Relaxed structures: Zn2AlBiO6

In Zn2AlBiO6, every Zn atom was replaced by Mg or Ca. Each began in the structure of Zn2AlBiO6, and the atoms and the lattice relaxed within its symmetry.

Zn2AlBiO6 (R3), relaxed in MS-PBEl (VASP):
{"group": "R3", "cell": {"a": 5.241, "c": 14.122}, "sites": [["Al", "3a", 0, 0, 0.6918], ["Bi", "3a", 0, 0, 0.9954], ["O", "9b", 0.0027, 0.368, 0.425], ["O", "9b", 0.0513, 0.6739, 0.2658], ["Zn", "3a", 0, 0, 0.2097], ["Zn", "3a", 0, 0, 0.4772]]}

Mg2AlBiO6 (R3), relaxed in r2SCAN (our DFT code):
{"group": "R3", "cell": {"a": 5.156, "c": 13.948}, "sites": [["Al", "3a", 0, 0, 0.3053], ["Bi", "3a", 0, 0, 0.0081], ["Mg", "3a", 0, 0, 0.5147], ["Mg", "3a", 0, 0, 0.8007], ["O", "9b", 0.0037, 0.3707, 0.5737], ["O", "9b", 0.0124, 0.719, 0.4012]]}

Mg2AlBiO6 (R3), relaxed in PBEsol (our DFT code):
{"group": "R3", "cell": {"a": 5.168, "c": 13.961}, "sites": [["Al", "3a", 0, 0, 0.6947], ["Bi", "3a", 0, 0, 0.9917], ["Mg", "3a", 0, 0, 0.1994], ["Mg", "3a", 0, 0, 0.4845], ["O", "9b", 0.0381, 0.3371, 0.76], ["O", "9b", 0.0539, 0.6797, 0.2654]]}

Mg2AlBiO6 (R3), relaxed in MS-PBEl (VASP):
{"group": "R3", "cell": {"a": 5.201, "c": 14.084}, "sites": [["Al", "3a", 0, 0, 0.3055], ["Bi", "3a", 0, 0, 0.0081], ["Mg", "3a", 0, 0, 0.5152], ["Mg", "3a", 0, 0, 0.801], ["O", "9b", 0.0025, 0.3705, 0.5735], ["O", "9b", 0.0138, 0.7209, 0.4011]]}

Ca2AlBiO6 (R3), relaxed in PBEsol (our DFT code):
{"group": "R3", "cell": {"a": 5.389, "c": 15.159}, "sites": [["Al", "3a", 0, 0, 0.311], ["Bi", "3a", 0, 0, 0.0009], ["Ca", "3a", 0, 0, 0.5214], ["Ca", "3a", 0, 0, 0.7945], ["O", "9b", 0.0609, 0.3375, 0.9126], ["O", "9b", 0.0611, 0.6855, 0.0626]]}

Ca2AlBiO6 (R3), relaxed in MS-PBEl (VASP):
{"group": "R3", "cell": {"a": 5.451, "c": 15.444}, "sites": [["Al", "3a", 0, 0, 0.3114], ["Bi", "3a", 0, 0, 0.0003], ["Ca", "3a", 0, 0, 0.5214], ["Ca", "3a", 0, 0, 0.7948], ["O", "9b", 0.0627, 0.6875, 0.0618], ["O", "9b", 0.0639, 0.3392, 0.9134]]}
